Relaxed point defects in Zr5BN4 (I4/m)

Each is one defect in a periodic cell, named by the atoms that it adds and removes. Nearby atoms may have rearranged, and its site needn't be the most stable one. Unless it was free, the lattice is the bulk crystal's, which may come from another functional.

Si in place of one N atom (B8N31SiZr40), relaxed in r2SCAN:
80
Lattice="-7.3602 7.3602 0 7.3602 0 9.2579 14.7204 14.7204 18.5157" pbc="T T T"
Zr -5.134 8.087 2.329
N -1.495 4.422 2.352
Zr 1.47 2.936 4.647
N -2.217 6.611 4.629
Zr -0.005 7.373 4.635
Zr -2.946 8.826 4.628
N 0.757 5.144 4.694
N 4.436 1.464 6.938
Zr 3.679 3.679 6.937
N 2.935 5.898 6.943
B 0.009 7.362 6.943
Zr 2.226 8.087 6.931
Zr -0.725 9.581 6.945
N -1.495 11.782 6.908
Zr 0.734 5.143 6.955
N 6.593 2.186 9.259
Zr 5.806 4.368 9.259
Zr 2.945 5.894 9.259
N 5.105 6.632 9.259
N 2.245 8.071 9.259
Zr 4.407 8.829 9.259
Zr 1.48 10.172 9.259
Si 0.762 12.528 9.259
N 8.838 2.891 11.612
Zr 5.147 6.629 11.566
B 7.359 7.375 11.593
N 4.432 8.823 11.577
Zr 6.624 9.588 11.585
Zr 3.676 11.05 11.574
N 5.9 11.798 11.576
N 2.968 13.276 11.612
Zr 2.225 15.451 11.574
Zr 8.089 5.126 11.721
N 8.117 12.504 13.824
Zr 10.323 5.902 13.895
N 9.583 8.113 13.887
N 6.608 9.58 13.888
Zr 8.831 10.295 13.871
B 3.679 11.038 13.883
B 11.04 11.038 13.892
Zr 5.89 11.767 13.879
N 5.143 13.971 13.889
Zr 4.414 16.186 13.89
Zr 8.09 12.486 16.055
Zr 12.507 6.629 16.21
N 11.793 8.823 16.199
N 8.838 10.252 16.163
Zr 11.036 11.05 16.201
N 10.328 13.275 16.164
B 7.359 14.735 16.182
Zr 9.585 15.45 16.202
Zr 6.624 16.949 16.191
N 5.9 19.158 16.2
Zr 14.685 7.505 18.517
N 13.953 9.625 18.517
B 11.053 11.039 18.517
Zr 13.265 11.774 18.517
Zr 10.451 13.328 18.516
N 12.563 13.988 18.517
Zr 14.721 14.711 18.517
N 9.593 15.517 18.517
Zr 11.78 16.189 18.517
Zr 8.819 17.672 18.517
B 11.007 18.392 18.517
N 8.113 19.864 18.517
N 16.183 10.29 20.83
Zr 15.455 12.503 20.821
Zr 12.517 13.997 20.843
B 14.729 14.722 20.833
N 11.796 16.184 20.837
Zr 13.995 16.941 20.831
Zr 11.04 18.399 20.839
N 10.295 20.619 20.833
Zr 17.684 13.262 23.139
Zr 14.715 14.734 23.141
N 16.944 15.473 23.147
N 13.968 16.94 23.146
Zr 13.251 19.127 23.155
Zr 19.877 13.997 25.448
N 16.183 17.651 25.461

Rh in place of one Zr atom (B8N32RhZr39), relaxed in r2SCAN:
80
Lattice="-7.3602 7.3602 0 7.3602 0 9.2579 14.7204 14.7204 18.5157" pbc="T T T"
N -1.442 4.419 2.311
Zr -5.168 8.129 2.263
N 0.755 5.135 4.63
N -2.22 6.6 4.627
Zr 0.002 7.356 4.634
Zr -2.961 8.816 4.622
Zr 1.462 2.953 4.667
N 4.435 1.447 6.943
Zr 3.698 3.659 6.949
B -0.001 7.353 6.943
N -1.442 11.78 6.947
Zr 0.745 5.143 6.967
N 2.924 5.901 6.951
Zr 2.192 8.129 6.995
Zr -0.698 9.577 6.98
N 6.502 2.156 9.258
Zr 5.931 4.359 9.258
Zr 2.983 5.868 9.258
N 5.133 6.604 9.258
Zr 0.017 7.387 9.258
Zr 7.326 7.375 9.258
N 2.234 7.944 9.258
Zr 4.353 8.824 9.258
Rh 1.796 10.885 9.258
N 0.644 12.639 9.258
Zr 8.11 5.094 11.508
Zr 5.132 6.62 11.568
B 7.353 7.355 11.575
N 4.413 8.822 11.572
Zr 6.609 9.575 11.56
Zr 3.647 11.029 11.571
N 5.903 11.792 11.58
N 2.926 13.264 11.578
Zr 2.203 15.445 11.568
N 8.786 2.872 11.736
Zr 8.822 10.313 13.848
Zr 10.31 5.892 13.889
N 9.577 8.105 13.883
N 6.601 9.571 13.881
B 3.688 11.039 13.889
Zr 5.903 11.761 13.893
N 8.115 12.495 13.886
N 5.14 13.96 13.888
Zr 4.4 16.176 13.893
N 8.786 10.232 16.038
Zr 12.492 6.62 16.206
N 11.773 8.822 16.202
Zr 11.007 11.029 16.202
N 10.286 13.264 16.195
B 7.353 14.716 16.199
Zr 9.563 15.445 16.205
Zr 6.609 16.935 16.214
N 5.903 19.152 16.194
Zr 8.11 12.455 16.266
N 13.966 9.561 18.516
B 11.122 11.07 18.516
Zr 13.232 11.771 18.516
Zr 10.319 13.292 18.516
N 12.509 13.981 18.516
N 9.57 15.465 18.516
Zr 11.758 16.164 18.516
Zr 8.82 17.667 18.516
B 11.036 18.375 18.516
N 8.111 19.852 18.516
N 16.168 10.276 20.826
Zr 15.466 12.503 20.807
Zr 12.505 13.989 20.831
B 14.72 14.713 20.831
N 11.795 16.167 20.83
Zr 14.022 16.937 20.793
Zr 11.059 18.379 20.825
N 10.284 20.622 20.823
Zr 17.67 13.253 23.143
Zr 14.723 14.717 23.139
N 16.937 15.465 23.149
B 11.048 18.399 23.143
Zr 13.263 19.121 23.139
N 13.961 16.931 23.15
Zr 19.865 13.989 25.458
N 16.168 17.637 25.464

Rh in place of one B atom (B7N32RhZr40), relaxed in r2SCAN:
80
Lattice="-7.3602 7.3602 0 7.3602 0 9.2579 14.7204 14.7204 18.5157" pbc="T T T"
N -1.449 4.451 2.316
Zr -4.991 8.153 2.316
Zr 1.467 2.945 4.627
B 3.683 3.682 4.633
N 0.746 5.15 4.624
N -2.209 6.619 4.624
Zr -2.942 8.831 4.648
N 4.437 1.46 6.944
Zr 3.683 3.682 6.945
Zr 0.752 5.131 6.926
N 2.929 5.904 6.944
B 0.003 7.362 6.91
Zr 2.234 8.111 6.926
Zr -0.745 9.593 6.926
N -1.455 11.796 6.945
Zr 0.003 7.362 9.113
N 6.611 2.225 9.238
Zr 5.895 4.417 9.241
N 2.227 8.115 9.238
Zr 4.418 8.831 9.241
B 3.683 3.682 9.257
Zr 2.946 5.898 9.262
N 5.152 6.619 9.265
Zr 7.363 7.362 9.27
Zr 1.467 10.305 9.262
N 0.746 12.51 9.265
N 8.816 2.936 11.573
Zr 8.13 5.155 11.574
Zr 5.156 6.595 11.574
B 7.363 7.362 11.573
N 4.453 8.815 11.573
Zr 6.597 9.569 11.573
Zr 3.683 11.042 11.573
N 5.911 11.788 11.573
N 2.914 13.27 11.573
Zr 2.21 15.489 11.573
Zr 10.308 5.893 13.905
Zr 7.363 7.362 13.877
N 9.575 8.104 13.882
N 6.621 9.574 13.882
Zr 8.832 10.307 13.905
B 11.044 11.042 13.89
Zr 5.899 11.779 13.885
N 8.116 12.499 13.909
N 5.14 13.97 13.909
Zr 4.42 16.187 13.885
Zr 7.363 14.722 14.035
Zr 12.492 6.613 16.221
N 11.797 8.82 16.203
N 8.822 10.288 16.202
Zr 11.043 11.042 16.202
Zr 8.112 12.491 16.221
N 10.289 13.264 16.203
B 7.363 14.722 16.237
Zr 9.594 15.471 16.221
Zr 6.615 16.953 16.221
N 5.905 19.156 16.202
N 13.981 9.574 18.523
B 11.044 11.042 18.514
Zr 13.259 11.779 18.52
Zr 10.308 13.253 18.499
N 12.5 13.97 18.496
N 9.575 15.465 18.523
Zr 11.78 16.187 18.52
Zr 8.832 17.667 18.499
N 8.116 19.859 18.496
N 16.176 10.272 20.831
Zr 15.514 12.356 20.831
Zr 12.358 13.931 20.831
Rh 14.724 14.722 20.831
N 11.789 16.174 20.831
Zr 13.933 17.088 20.831
Zr 11.043 18.402 20.831
N 10.298 20.63 20.831
Zr 17.666 13.258 23.143
N 16.947 15.475 23.167
N 13.971 16.946 23.167
Zr 13.255 19.137 23.163
Zr 19.853 13.973 25.442
N 16.182 17.648 25.46

Rh in place of one N atom (B8N31RhZr40), relaxed in r2SCAN:
80
Lattice="-7.3602 7.3602 0 7.3602 0 9.2579 14.7204 14.7204 18.5157" pbc="T T T"
N -1.494 4.424 2.346
Zr -5.14 8.083 2.336
B 3.675 3.677 4.626
N -2.222 6.611 4.632
Zr -0.017 7.383 4.635
Zr -2.947 8.828 4.627
Zr 1.471 2.915 4.652
N 0.745 5.142 4.674
N 4.43 1.462 6.933
Zr 3.667 3.669 6.931
Zr 0.729 5.145 6.94
N 2.926 5.891 6.947
B 0.006 7.357 6.944
Zr 2.221 8.083 6.922
N -1.494 11.784 6.912
Zr -0.725 9.592 6.951
N 6.589 2.197 9.258
Zr 5.785 4.381 9.258
Zr 2.926 5.901 9.258
N 5.101 6.62 9.258
N 2.24 8.074 9.258
Zr 4.402 8.829 9.258
Zr 1.487 10.126 9.258
Rh 0.79 12.53 9.258
N 8.834 2.896 11.607
Zr 5.147 6.627 11.569
B 7.356 7.364 11.587
N 4.428 8.819 11.58
Zr 6.622 9.585 11.595
Zr 3.667 11.041 11.565
N 5.897 11.794 11.568
N 2.972 13.271 11.611
Zr 2.212 15.438 11.562
Zr 8.103 5.117 11.752
N 8.105 12.503 13.842
Zr 10.318 5.904 13.898
N 9.589 8.111 13.886
N 6.599 9.579 13.887
Zr 8.832 10.276 13.864
B 11.035 11.037 13.89
Zr 5.887 11.76 13.874
N 5.138 13.971 13.884
Zr 4.413 16.188 13.889
Zr 8.103 12.477 16.022
Zr 12.507 6.627 16.205
N 11.788 8.819 16.193
N 8.834 10.257 16.166
Zr 11.028 11.041 16.208
N 10.332 13.271 16.163
B 7.356 14.725 16.187
Zr 9.573 15.438 16.211
Zr 6.622 16.945 16.179
N 5.897 19.154 16.205
Zr 14.645 7.532 18.516
N 13.958 9.614 18.516
B 11.047 11.048 18.516
Zr 13.267 11.762 18.516
Zr 10.485 13.348 18.516
N 12.554 13.983 18.516
Zr 14.71 14.706 18.516
N 9.587 15.521 18.516
Zr 11.786 16.195 18.516
Zr 8.823 17.667 18.516
B 11.022 18.401 18.516
N 8.109 19.858 18.516
N 16.177 10.292 20.826
Zr 15.45 12.505 20.834
B 14.727 14.717 20.83
N 11.791 16.182 20.841
Zr 13.995 16.953 20.823
Zr 11.027 18.39 20.842
N 10.286 20.611 20.827
Zr 12.512 14.005 20.857
Zr 17.679 13.264 23.133
Zr 14.704 14.743 23.139
N 16.949 15.472 23.145
N 13.959 16.939 23.144
Zr 13.247 19.12 23.158
Zr 19.872 14.005 25.432
N 16.177 17.653 25.464

Ta in place of one Zr atom (B8N32TaZr39), relaxed in r2SCAN:
80
Lattice="-7.3602 7.3602 0 7.3602 0 9.2579 14.7204 14.7204 18.5157" pbc="T T T"
Ta 0 0 0
B -3.68 3.68 0
N -1.459 4.43 2.317
Zr -5.147 8.089 2.298
Zr 1.462 2.95 4.627
B 3.68 3.68 4.629
N 0.751 5.143 4.635
N -2.217 6.609 4.635
Zr -2.95 8.822 4.63
Zr 0 7.36 4.651
N 4.436 1.46 6.947
Zr 3.68 3.68 6.944
N 2.924 5.901 6.947
N -1.459 11.79 6.941
Zr 0.729 5.147 6.96
B 0 7.36 6.995
Zr 2.213 8.089 6.96
Zr -0.729 9.573 6.96
N 6.627 2.16 9.258
Zr 5.9 4.404 9.258
Zr 2.953 5.897 9.258
N 5.149 6.6 9.258
Zr 7.36 7.36 9.258
N 2.16 8.093 9.258
Zr 4.404 8.82 9.258
Zr 1.463 10.313 9.258
B 3.68 11.04 9.258
N 0.76 12.51 9.258
N 8.82 2.924 11.569
Zr 8.093 5.145 11.573
Zr 5.145 6.627 11.573
B 7.36 7.36 11.58
N 4.43 8.819 11.575
Zr 6.627 9.576 11.573
Zr 3.68 11.04 11.572
N 5.901 11.797 11.569
N 2.93 13.261 11.575
Zr 2.215 15.453 11.573
Zr 10.31 5.899 13.888
N 9.577 8.111 13.893
N 6.609 9.577 13.893
Zr 8.822 10.31 13.888
B 11.04 11.04 13.887
Zr 5.899 11.771 13.885
N 8.111 12.504 13.88
N 5.143 13.969 13.88
Zr 4.41 16.182 13.885
Zr 12.505 6.627 16.201
N 11.79 8.819 16.198
N 8.82 10.284 16.205
Zr 11.04 11.04 16.202
Zr 8.093 12.505 16.201
N 10.291 13.261 16.198
B 7.36 14.72 16.194
Zr 9.576 15.453 16.201
Zr 6.627 16.936 16.201
N 5.901 19.157 16.205
N 13.96 9.571 18.516
Zr 13.257 11.768 18.516
Zr 10.316 13.26 18.516
N 12.561 13.988 18.516
N 9.571 15.48 18.516
Zr 11.768 16.184 18.516
Zr 8.82 17.676 18.516
N 8.093 19.921 18.516
N 16.18 10.291 20.833
Zr 15.449 12.507 20.813
Zr 12.507 13.992 20.813
B 14.72 14.72 20.778
N 11.797 16.18 20.827
Zr 13.992 16.933 20.813
Zr 11.04 18.401 20.83
N 10.284 20.621 20.827
Zr 17.67 13.259 23.143
Zr 14.72 14.72 23.122
N 16.937 15.472 23.138
N 13.969 16.937 23.138
Zr 13.259 19.131 23.146
Zr 19.868 13.992 25.476
N 16.18 17.651 25.456

Ta in place of one B atom (B7N32TaZr40), relaxed in r2SCAN:
80
Lattice="-7.3602 7.3602 0 7.3602 0 9.2579 14.7204 14.7204 18.5157" pbc="T T T"
Zr 0.003 0.023 0.022
Zr -4.764 8.016 2.143
N -1.484 4.557 2.314
Zr 1.448 2.885 4.575
B 3.658 3.651 4.615
N 0.744 5.119 4.625
N -2.212 6.606 4.637
Zr 0.015 7.353 4.634
Zr -2.932 8.822 4.633
N 4.424 1.444 6.924
Zr 3.648 3.665 6.93
Zr 0.726 5.126 6.926
N 2.915 5.884 6.923
Zr 2.225 8.091 6.941
Zr -0.741 9.568 6.943
N -1.478 11.77 6.938
B 0 7.35 6.957
N 6.548 2.267 9.166
Zr 5.877 4.454 9.194
Zr 2.942 5.876 9.214
N 2.303 8.101 9.176
Zr 4.481 8.845 9.209
N 5.154 6.615 9.259
Zr 1.474 10.28 9.303
N 0.758 12.486 9.284
Zr 0.031 14.724 9.293
N 8.762 2.829 11.556
Zr 8.095 5.133 11.577
Zr 5.211 6.612 11.574
B 7.392 7.364 11.59
N 4.563 8.878 11.568
Zr 6.654 9.586 11.575
Zr 3.716 11.055 11.568
N 5.907 11.808 11.579
N 2.959 13.265 11.576
Zr 2.233 15.433 11.58
Zr 10.301 5.875 13.89
N 9.584 8.099 13.885
N 6.619 9.561 13.891
Zr 8.819 10.304 13.893
B 11.036 11.039 13.884
Zr 5.876 11.728 13.902
N 8.111 12.441 13.945
N 5.097 13.925 13.945
Zr 4.427 16.189 13.885
Zr 7.262 14.498 14.145
Zr 12.471 6.605 16.245
N 11.8 8.814 16.184
N 8.824 10.267 16.205
Zr 11.048 11.039 16.2
N 10.291 13.247 16.209
Zr 9.576 15.433 16.204
Zr 6.639 16.934 16.198
N 5.902 19.146 16.199
Zr 8.113 12.45 16.261
B 7.35 14.685 16.299
N 13.993 9.59 18.513
B 11.047 11.034 18.514
Zr 13.269 11.791 18.509
Zr 10.311 13.239 18.525
N 12.504 13.974 18.516
N 9.571 15.462 18.519
Zr 11.712 16.169 18.462
Zr 8.807 17.67 18.509
N 8.114 19.872 18.514
Zr 13.626 17.189 20.624
N 16.179 10.33 20.834
Zr 15.438 12.564 20.845
Zr 12.54 14.017 20.842
N 11.686 16.197 20.803
Zr 10.956 18.446 20.821
N 10.35 20.584 20.808
Ta 14.986 15.326 21.182
N 16.929 15.438 23.125
N 13.948 16.893 23.101
Zr 17.665 13.266 23.158
Zr 13.258 19.139 23.156
Zr 19.864 13.969 25.448
N 16.168 17.624 25.443
B 18.384 18.399 27.755

Ta in place of one N atom (B8N31TaZr40), relaxed in r2SCAN:
80
Lattice="-7.3602 7.3602 0 7.3602 0 9.2579 14.7204 14.7204 18.5157" pbc="T T T"
Zr -5.158 8.091 2.339
N -1.596 4.38 2.365
B 3.671 3.677 4.622
N -2.244 6.615 4.611
Zr -2.929 8.837 4.609
Zr 1.465 2.903 4.672
N 0.764 5.143 4.819
N 4.458 1.502 6.905
Zr 3.723 3.703 6.936
N 2.945 5.896 6.94
B 0.033 7.373 6.936
Zr 2.234 8.087 6.92
Zr -0.715 9.596 6.924
N -1.451 11.805 6.935
Zr 0.746 5.139 6.963
N 2.272 8.042 9.245
N 6.583 2.207 9.264
B 3.71 3.71 9.253
Zr 5.934 4.445 9.273
Zr 2.968 5.908 9.26
N 5.118 6.645 9.254
Zr 4.38 8.856 9.262
Zr 1.381 10.042 9.255
B 3.505 11.188 9.261
Ta 1.501 12.584 9.843
B 7.368 7.262 11.538
Zr 2.209 15.351 11.507
Zr 5.112 6.635 11.567
N 4.418 8.827 11.562
Zr 6.627 9.562 11.556
Zr 3.631 11.059 11.579
N 5.878 11.775 11.569
N 2.881 13.21 11.589
N 8.776 2.835 11.673
Zr 7.807 4.948 11.971
Zr 10.307 5.892 13.904
Zr 7.362 7.382 13.873
N 9.567 8.093 13.851
N 6.6 9.579 13.87
Zr 8.805 10.284 13.863
B 11.003 11.019 13.89
Zr 5.903 11.772 13.869
N 8.108 12.49 13.876
N 5.121 13.955 13.875
Zr 7.322 14.707 13.889
Zr 4.387 16.161 13.874
N 10.334 13.321 16.028
Zr 9.555 15.537 16.131
Zr 12.51 6.637 16.211
N 11.775 8.837 16.194
N 8.825 10.243 16.156
Zr 10.992 11.031 16.195
Zr 8.107 12.495 16.195
B 7.365 14.747 16.175
Zr 6.585 16.953 16.184
N 5.892 19.161 16.207
Zr 10.651 13.61 18.124
N 9.634 15.627 18.438
Zr 14.647 7.5 18.46
N 13.942 9.616 18.508
Zr 13.245 11.774 18.503
N 12.696 14.012 18.521
Zr 11.829 16.256 18.491
Zr 8.835 17.669 18.512
N 8.117 19.857 18.53
Zr 7.379 22.035 18.516
N 16.166 10.267 20.815
Zr 15.439 12.49 20.817
Zr 12.515 13.984 20.815
B 14.715 14.689 20.835
N 11.76 16.166 20.821
Zr 11.023 18.381 20.83
N 10.278 20.604 20.818
Zr 13.952 16.889 20.861
Zr 17.641 13.253 23.122
N 16.94 15.466 23.124
N 13.93 16.917 23.16
Zr 13.186 19.102 23.216
Zr 19.938 14.033 25.376
N 16.179 17.672 25.472
